Relaxed structures: amorphous Si64Ca28Al8 oxynitride with 64% N

A learned potential made each cell by melting and quenching, and DFT then relaxed it at 0 K.

A cell of the glass, with its volume free (Al4Ca12N36O20Si28), relaxed in r2SCAN+rVV10:
100
Lattice="10.7381 0 0 0 10.7381 0 0 0 10.7381" pbc="T T T"
O 6.371 1.114 0.052
Si 3.73 6.286 0.12
Si 8.724 8.36 0.116
Ca 3.414 9.298 0.215
Si 6.855 2.818 0.33
O 3.566 3.071 0.344
Al 6.482 7.399 0.576
N 2.301 7.168 0.739
N 10.189 7.722 0.807
N 7.343 9.112 0.893
O 10.572 2.599 0.997
Si 7.22 0.042 1.066
N 8.706 0.904 1.178
N 3.482 0.563 1.309
Si 0.533 4.05 1.294
Ca 0.042 10.305 1.274
N 4.315 5.351 1.452
Si 3.487 3.855 1.809
N 7.115 3.152 2.034
O 10.077 5.065 1.954
Si 10.191 6.692 2.206
N 1.863 4.011 2.252
N 1.84 9.342 2.333
N 6.427 6.95 2.42
Si 2.268 7.738 2.44
Al 4.761 1.222 2.507
N 6.57 0.518 2.611
Si 2.604 0.015 2.66
Si 7.918 1.698 2.682
Si 4.887 6.218 2.869
O 1.168 1.01 3.023
N 4.319 2.924 2.954
N 3.792 7.524 3.14
N 0.792 7.151 3.159
Ca 5.542 9.195 3.246
N 9.076 7.438 3.302
O 10.057 9.921 3.377
Al 5.838 3.706 3.608
N 3.847 0.179 3.836
N 9.223 1.8 3.789
Si 7.489 7.012 3.809
Si 10.475 0.716 3.876
Si 10.444 8.344 3.873
Ca 2.182 2.846 4.23
Ca 9.286 4.151 4.162
N 5.097 5.295 4.263
O 7.75 5.646 4.639
O 6.757 2.573 4.711
O 6.778 8.172 4.9
O 0.371 0.643 5.407
Ca 3.495 6.737 5.357
Si 3.806 0.104 5.53
O 0.349 3.981 5.45
N 0.057 8.627 5.463
O 3.107 1.547 6.037
N 2.662 9.659 5.97
Si 1.035 9.951 6.023
N 5.533 0.218 6.058
Si 6.261 1.889 6.131
O 2.797 4.049 6.269
Al 6.763 9.431 6.285
O 8.466 9.956 6.314
Ca 6.39 5.746 6.414
O 1.595 6.326 6.351
O 5.142 3.077 6.507
Si 1.302 4.777 6.476
Si 9.634 8.798 6.693
Si 3.605 2.801 6.96
Ca 9.463 1.218 7.086
O 4.518 7.119 7.411
N 8.905 7.468 7.384
N 7.248 1.887 7.536
N 0.11 9.85 7.516
O 7.702 4.572 7.822
Ca 2.219 8.178 7.831
O 0.901 4.392 8.034
N 6.517 8.787 8.055
N 3.52 2.497 8.582
Si 7.268 3.239 8.615
Si 4.959 8.185 8.617
Si 7.987 8.153 8.627
Ca 5.443 0.443 8.696
Ca 9.427 5.604 8.831
N 3.943 9.499 8.807
N 0.874 6.777 9.176
Si 10.595 10.102 9.183
Si 1.559 5.259 9.303
N 9.086 9.318 9.493
N 10.46 1.032 9.568
N 3.265 5.176 9.576
Si 4.156 3.64 9.661
N 5.894 3.542 9.771
N 8.299 2.942 10.043
N 7.867 7.091 10.045
N 1.106 9.416 10.12
Ca 2.148 1.473 10.208
N 4.948 7.378 10.294
O 0.702 4.515 10.485
Si 0.93 7.752 10.53
Si 9.495 1.879 10.683

A cell of the glass, with its volume free (Al3Ca12N35O20Si28), relaxed in r2SCAN+rVV10:
98
Lattice="10.6382 0 0 0 10.6382 0 0 0 10.6382" pbc="T T T"
N 1.173 3.012 0.033
O 0.183 5.814 0.238
N 3.589 9.522 0.192
Si 2.347 8.108 0.258
Si 7.644 7.321 0.455
Si 7.585 4.141 0.615
N 9.256 7.962 0.589
N 9.097 3.341 0.799
O 7.788 5.724 0.836
Al 0.083 4.225 0.895
N 3.007 1.365 1.197
Al 1.207 1.561 1.171
N 6.39 8.055 1.272
Si 10.601 8.956 1.274
N 0.14 0.051 1.39
Si 3.705 10.466 1.697
Ca 2.981 5.405 1.808
N 1.496 8.028 1.794
Ca 5.105 2.259 1.919
N 6.981 3.519 2.123
O 5.217 0.099 2.202
Si 8.538 2.794 2.387
Ca 7.354 9.883 2.435
O 0.739 4.877 2.516
O 5.018 5.065 2.531
N 0.612 2.311 2.722
N 8.613 1.213 2.852
O 9.673 8.823 2.914
Si 10.295 0.88 2.968
O 3.125 9.631 3.059
Ca 9.816 6.449 3.193
Ca 5.532 7.164 3.186
Si 2.244 8.186 3.315
Si 6.083 4.269 3.43
O 9.052 3.943 3.484
Si 1.155 3.645 3.553
N 3.268 6.896 3.737
N 2.752 4.085 3.96
O 6.803 8.613 4.249
N 5.443 2.903 4.263
O 6.786 5.518 4.335
N 0.237 0.238 4.393
Si 10.297 9.332 4.404
N 0.992 8.224 4.485
Si 3.035 5.635 4.883
Si 3.93 3.257 4.996
O 0.436 3.778 5.039
Si 9.413 3.926 5.082
Ca 4.131 10.362 5.444
N 9.142 5.498 5.585
N 9.101 9.182 5.632
Si 7.408 8.837 5.727
N 4.197 4.789 5.844
N 3.235 1.974 5.896
O 8.933 2.628 5.862
Si 7.514 5.749 5.865
O 1.886 6.24 5.924
Ca 6.91 1.893 6.099
Si 1.64 7.913 6.054
Ca 0.501 1.737 6.182
O 3.134 8.529 6.282
N 6.43 10.002 6.526
N 7.234 7.272 6.668
O 6.765 4.61 6.777
N 0.565 8.414 7.203
Si 9.817 9.401 7.219
Si 5.163 4.564 7.271
Ca 0.221 5.518 7.317
Si 3.685 1.838 7.534
Ca 4.926 7.84 7.481
O 10.38 0.25 7.724
N 5.14 2.861 7.745
N 3.846 0.166 7.919
O 0.107 3.255 8.085
Si 6.979 10.162 8.188
Si 8.089 7.453 8.272
N 8.423 9.159 8.254
N 4.791 5.69 8.428
Ca 1.672 9.959 8.509
N 7.253 1.179 8.577
N 9.446 6.603 8.694
N 2.575 2.243 8.79
N 2.015 5.055 8.823
Si 1.417 3.508 9.026
Si 6.093 2.292 9.114
Ca 9.425 1.828 9.289
N 5.757 9.439 9.262
Si 3.511 5.436 9.466
O 7.022 7.21 9.526
Si 4.516 10.566 9.459
O 6.801 3.554 9.939
N 4.896 1.524 10.123
Si 10.294 7.112 10.05
N 0.853 8.428 10.112
Si 3.303 2.391 10.38
N 3.578 6.936 10.491
O 3.802 4.005 10.625
Al 5.183 8.175 10.564

A cell of the glass, with its volume free (Al4Ca12N36O20Si28), relaxed in r2SCAN+rVV10:
100
Lattice="10.8132 0 0 0 10.8132 0 0 0 10.8132" pbc="T T T"
N 6.051 7.338 0.046
O 10.464 10.535 0.045
Si 5.256 0.139 0.082
O 4.441 1.673 0.185
N 9.986 2.39 0.46
Si 9.58 9.254 0.498
N 2.746 3.986 0.621
O 0.86 6.346 0.884
N 7.931 9.348 0.894
N 3.471 7.234 1.198
Ca 7.514 6.085 1.467
Si 3.67 5.368 1.572
N 5.803 0.146 1.684
Si 2.049 0.731 1.702
N 5.239 4.843 1.794
N 10.469 8.64 1.865
N 2.169 9.833 2.038
Si 7.044 10.011 2.13
Si 10.203 2.068 2.154
N 0.424 0.711 2.34
Ca 5.103 2.243 2.322
Si 2.112 3.478 2.279
Si 0.282 7.071 2.265
Si 3.021 8.385 2.478
N 2.802 1.97 2.587
N 0.435 3.387 2.769
Si 0.531 9.85 2.753
N 2.681 4.95 2.912
O 7.182 3.812 2.999
N 8.888 1.766 3.144
N 10.036 6.042 3.056
N 1.694 7.467 3.286
Si 5.933 4.917 3.365
O 4.177 8.742 3.48
O 6.658 6.326 3.592
O 7.406 9.637 3.625
Si 10.671 4.656 3.783
Si 8.21 3.001 4.01
Si 2.294 6.048 4.163
O 5.412 1.41 4.334
O 0.298 9.873 4.374
O 9.365 4.062 4.645
Ca 1.312 1.342 4.718
N 5.165 4.166 4.714
Ca 5.867 8.173 4.722
Ca 8.892 0.011 4.839
O 3.096 0.156 5.001
N 0.979 5.21 5.056
N 3.577 6.525 5.099
Ca 2.52 8.848 5.285
Si 5.757 2.698 5.369
Si 4.56 0.506 5.457
N 7.441 2.606 5.484
Ca 9.685 6.556 5.527
Si 4.363 5.261 5.882
O 5.418 10.104 6.046
O 7.722 7.598 6.079
N 10.096 1.836 6.39
N 4.798 1.946 6.621
N 3.173 4.218 6.643
Al 8.701 3.263 6.705
Si 1.565 4.866 6.757
N 5.532 5.838 6.945
Si 7.099 6.317 7.006
N 2.109 1.575 7.183
N 8.327 5.051 7.2
Si 3.38 2.664 7.344
N 8.538 10.324 7.27
O 1.746 6.381 7.365
O 10.13 7.803 7.406
O 2.847 8.836 7.441
Si 0.598 2.249 7.511
Al 8.523 8.53 7.525
Ca 6.429 0.457 7.711
Si 9.348 0.915 7.703
N 0.596 3.916 7.758
O 8.217 2.119 8.138
Si 2.448 7.534 8.28
N 7.521 7.111 8.52
N 10.715 1.195 8.762
Si 8.481 5.58 8.882
Ca 2.211 10.412 8.887
O 3.591 2.982 8.999
Si 10.435 7.493 9.033
Ca 5.392 5.525 9.299
N 9.989 5.921 9.449
N 1.192 8.05 9.4
N 3.541 6.982 9.498
O 6.441 0.583 9.864
O 7.567 4.68 9.939
N 9.278 8.448 9.857
Al 7.453 8.227 10.161
Ca 0.402 4.359 10.323
Si 0.081 1.216 10.449
Ca 7.76 2.413 10.355
N 4.268 9.668 10.364
Si 3.14 2.533 10.509
Si 4.534 7.997 10.623
Al 2.067 7.173 10.735
N 1.851 1.339 10.786

A cell of the glass, with its volume free (Al3Ca12N35O20Si28), relaxed in r2SCAN+rVV10:
98
Lattice="10.6184 0 0 0 10.6184 0 0 0 10.6184" pbc="T T T"
O 4.789 1.833 0.12
Si 7.787 10.128 0.057
O 0.489 6.674 0.288
N 5.288 4.671 0.557
N 1.99 8.795 0.801
N 7.703 0.836 1.012
Al 8.987 2.006 1.025
Ca 9.646 4.939 1.017
Si 7.586 7.156 1.037
N 7.374 8.853 1.077
Ca 2.312 4.909 1.174
N 0.235 2.214 1.353
N 4.598 9.934 1.398
N 5.937 7.049 1.576
Si 2.854 9.654 1.917
Si 5.335 5.562 2.041
Si 5.859 8.738 1.999
O 8.736 6.752 2.142
Ca 0.038 8.048 2.178
O 2.829 3.048 2.286
O 2.316 0.583 2.414
Si 1.458 2.169 2.511
N 8.504 3.084 2.521
Ca 4.503 1.583 2.633
O 3.817 5.987 2.578
O 10.07 10.066 2.852
O 1.407 6.361 3.049
Ca 7.765 0.033 3.097
N 6.218 4.924 3.309
Si 2.838 7.038 3.436
N 2.915 8.737 3.393
Si 7.214 3.594 3.625
N 6.238 8.91 3.608
N 0.639 2.942 3.854
Si 9.563 2.851 3.915
Ca 7.54 6.805 4.067
N 6.135 2.36 4.187
Si 10.204 10.455 4.382
N 9.286 1.334 4.746
N 8.652 4.149 4.722
Ca 0.598 5.305 4.903
O 9.728 7.112 4.936
Al 2.745 9.857 4.919
O 1.104 10.541 4.948
N 4.284 0.304 5.021
O 3.246 6.579 4.953
Ca 4.496 4.535 5.052
Al 5.581 9.457 5.162
N 8.984 9.605 5.281
Si 5.535 1.444 5.516
N 6.701 0.238 5.987
Si 8.404 0.471 5.979
Ca 1.313 1.95 5.962
Si 9.212 8.108 6.106
N 2.675 3.748 6.232
Si 8.519 4.524 6.397
Si 3.586 7.38 6.419
N 5.272 7.858 6.359
N 2.567 8.75 6.428
N 6.812 5.094 6.646
N 5.25 2.634 6.847
O 9.805 5.306 7.028
N 7.854 7.594 7.039
N 8.15 3.054 7.225
Si 6.392 6.724 7.182
N 10.308 8.617 7.312
Si 3.619 3.041 7.398
Si 6.554 3.536 7.538
N 3.186 6.2 7.482
N 9.051 0.627 7.564
O 0.169 2.754 7.613
Si 1.365 8.821 7.595
O 2.98 1.522 7.677
Ca 6.812 9.503 7.927
Ca 1.264 4.699 8.025
Si 9.346 2.254 8.154
Si 9.937 10.014 8.366
N 1.064 10.336 8.384
N 5.631 6.353 8.795
O 1.457 7.726 8.819
Si 2.339 0.677 8.91
Si 3.955 5.811 8.866
Ca 9.509 7.06 8.927
N 3.777 3.96 8.962
N 6.442 3.692 9.23
O 3.618 10.449 9.489
N 8.917 9.454 9.585
N 9.493 2.38 9.842
O 6.225 10.333 9.807
Si 6.475 5.308 9.913
O 1.838 1.753 9.971
Si 4.982 3.351 10.091
O 0.862 4.181 10.207
O 3.106 6.412 10.215
Si 0.504 2.599 10.355
N 7.912 6.031 10.399
Si 1.815 7.519 10.395
Si 4.834 0.161 10.509

A cell of the glass, with its volume free (Al3Ca13N35O19Si27), relaxed in r2SCAN+rVV10:
97
Lattice="10.6106 0 0 0 10.6106 0 0 0 10.6106" pbc="T T T"
N 8.659 0.037 0.126
N 10.586 5.782 0.146
N 8.507 2.772 0.346
Si 5.234 8.538 0.251
Si 9.582 1.409 0.356
Si 6.847 2.829 0.372
N 2.988 5.48 0.49
Si 9.088 6.443 0.524
O 9.226 8.105 0.477
O 6.788 8.761 0.729
N 1.418 9.708 0.742
O 2.345 1.668 0.765
Ca 3.806 3.41 1.192
Al 1.453 6.108 1.243
N 5.881 2.056 1.51
N 4.267 8.935 1.538
Si 1.359 0.627 1.638
O 6.163 5.578 1.667
Ca 10.091 3.807 1.817
Si 2.604 9.077 1.819
N 10.437 1.297 1.95
N 8.752 6.033 2.194
O 2.221 7.551 2.244
Ca 9.153 9.697 2.361
Si 7.373 5.237 2.744
Ca 5.152 0.048 2.787
O 7.817 3.63 2.772
N 0.788 5.474 2.941
Ca 4.276 6.494 2.928
N 2.282 10.506 2.916
Si 6.705 2.364 3.004
O 10.37 8.039 3.192
Si 10.026 6.468 3.277
N 2.707 3.452 3.392
N 7.47 0.944 3.503
N 5.523 3.224 4.004
Si 1.685 4.593 4.19
N 6.81 5.507 4.251
Ca 9.934 1.739 4.4
O 8.164 8.94 4.422
Si 3.843 2.964 4.548
Ca 1.597 7.682 4.503
Si 2.491 0.154 4.637
O 3.288 9.321 4.84
N 3.829 1.248 4.92
N 9.538 6.3 4.908
N 5.155 7.628 4.863
N 2.775 5.779 4.965
Al 7.478 10.493 4.957
N 0.364 3.827 5.114
Si 6.449 4.013 5.324
Si 6.228 6.521 5.409
Si 8.8 7.792 5.416
N 1.12 0.271 5.637
N 8.217 3.722 5.702
Si 4.668 8.961 5.68
N 5.818 10.223 5.656
Si 9.684 4.766 5.802
O 8.492 0.862 6.104
Si 5.122 1.098 6.12
N 3.526 3.52 6.176
Si 3.717 5.215 6.298
O 7.484 7.239 6.292
N 6.181 2.418 6.362
N 5.537 5.233 6.357
O 9.76 8.612 6.399
Si 7.852 2.333 6.662
O 1.647 7.969 6.721
Al 0.66 9.484 6.817
Ca 1.615 2.52 6.878
O 9.935 5.204 7.345
N 4.122 8.829 7.344
O 4.642 0.891 7.706
Si 2.868 7.653 7.725
N 3.397 6.027 7.906
O 8.34 2.377 8.164
Ca 4.773 3.284 8.207
Ca 6.307 7.584 8.189
Ca 9.118 0.232 8.378
Ca 9.998 7.264 8.461
Si 4.072 10.179 8.49
N 0.3 9.424 8.603
O 7.962 8.828 8.836
O 2.666 2.794 8.957
N 2.609 0.1 9.141
Ca 9.449 4.033 9.196
N 2.529 7.897 9.413
O 5.143 9.612 9.597
Si 1.896 1.622 9.74
N 0.194 1.751 9.747
Si 1.576 9.392 9.66
Si 3.439 6.398 9.789
N 7.857 6.015 10.046
N 5.141 6.897 10.141
N 5.9 3.982 10.161
Si 8.122 9.137 10.413
Si 6.311 5.597 10.573

A cell of the glass, with its volume free (Al4Ca12N36O20Si28), relaxed in r2SCAN+rVV10:
100
Lattice="10.7277 0 0 0 10.7277 0 0 0 10.7277" pbc="T T T"
N 2.777 0.416 0.098
O 5.504 0.979 0.1
Si 1.893 9.643 0.122
O 6.002 3.671 0.383
N 2.712 8.171 0.448
N 4.545 6.124 0.46
Si 2.233 2.039 0.613
O 8.135 8.318 0.574
Ca 7.399 1.894 0.938
Si 4.221 0.739 0.992
N 9.071 4.184 1.113
Si 5.47 4.931 1.221
N 0.689 2.149 1.324
Al 0.15 3.953 1.436
Ca 5.732 8.244 1.415
O 0.821 10.029 1.502
N 3.566 2.193 1.673
N 6.81 5.692 2.07
O 9.267 0.643 2.191
Si 0.207 0.747 2.23
Ca 2.943 6.315 2.313
Ca 10.664 7.878 2.293
O 4.36 10.414 2.268
Si 8.107 4.662 2.416
N 0.718 5.29 2.518
N 4.576 4.52 2.78
N 6.849 10.042 2.8
O 7.742 3.091 2.879
Si 4.177 2.891 3.117
O 4.835 7.44 3.306
Si 8.381 10.491 3.323
Si 5.502 0.129 3.462
N 5.588 1.87 3.513
Al 5.625 5.896 3.552
O 1.911 7.655 3.681
O 9.353 9.253 3.708
N 0.769 0.813 3.843
N 8.897 5.2 3.886
Si 10.642 5.077 3.965
Ca 2.662 9.864 3.979
Si 7.133 2.333 4.177
N 2.99 2.584 4.381
Si 1.299 2.254 4.531
O 0.178 3.492 4.501
N 8.057 0.927 4.661
Ca 6.402 8.43 4.825
N 4.9 10.285 4.917
N 6.408 6.06 5.156
N 0.302 6.201 5.24
Si 7.768 5.104 5.251
Si 1.548 7.453 5.253
N 7.206 3.448 5.463
Ca 10.292 10.12 5.587
N 1.45 8.988 5.846
Si 3.236 2.344 6.12
O 1.455 2.231 6.244
O 9.192 7.938 6.277
Si 7.751 0.608 6.401
Si 4.955 0.182 6.514
O 2.582 6.556 6.47
Si 9.997 6.555 6.546
N 7.482 9.712 6.626
Si 6.041 3.167 6.749
N 4.347 3.481 6.688
N 8.751 5.371 6.737
Ca 10.002 3.261 6.774
N 6.249 1.391 6.878
Ca 4.789 5.805 6.937
N 3.464 0.869 6.961
N 9.186 1.081 7.26
Si 8.07 8.395 7.384
O 4.957 9.535 7.417
Ca 2.776 9.092 7.606
O 1.159 4.393 7.831
Si 1.665 6.009 7.759
N 6.869 7.2 7.789
N 0.274 6.931 7.872
N 6.441 4.319 7.978
Si 7.545 5.579 8.069
Ca 1.694 1.114 8.488
Al 5.65 8.416 8.52
O 4.172 7.574 8.838
Si 8.877 1.412 8.877
N 8.886 8.537 8.958
Al 0.082 8.27 9.125
N 9.175 3.003 9.163
N 2.47 5.825 9.271
N 1.155 9.673 9.3
Ca 4.905 2.836 9.408
Si 1.651 4.327 9.458
N 8.452 5.73 9.58
N 2.422 2.943 9.899
O 6.322 9.208 9.899
N 8.371 0.395 10.063
Si 7.901 9.541 10.076
Si 9.265 4.321 10.181
Si 3.466 6.949 10.21
Si 8.867 7.247 10.233
O 0.272 4.517 10.365
O 10.425 7.364 10.683
